Relaxed structures from a DFT study of gaseous MgH(NH2); name: amidohydridomagnesium

They can include metastable forms and fragments. An ion may have rearranged or come apart. Learned potentials proposed many of the starting structures.

The neutral form of MgH(NH2) (3 H, 1 Mg and 1 N atoms, singlet), relaxed in ωB97X-D3(BJ):
5
pbc="F F F"
Mg -0.309 0.211 -0.967
H -0.815 0.557 -2.549
N 0.255 -0.174 0.798
H -0.114 -0.892 1.405
H 0.984 0.299 1.313

The cation of MgH(NH2) (3 H, 1 Mg and 1 N atoms, charge +1, doublet), relaxed in ωB97X-D3(BJ):
5
pbc="F F F"
Mg -0.354 0.242 -1.105
H -0.848 0.58 -2.647
N 0.28 -0.191 0.872
H -0.095 -0.923 1.485
H 1.018 0.292 1.394

The anion of MgH(NH2) (3 H, 1 Mg and 1 N atoms, charge -1, doublet), relaxed in ωB97X-D3(BJ):
5
pbc="F F F"
Mg -0.247 -0.579 -1.086
H -0.232 0.628 -2.404
N 0.087 -0.116 0.784
H 0.1 -0.747 1.574
H 0.292 0.813 1.132
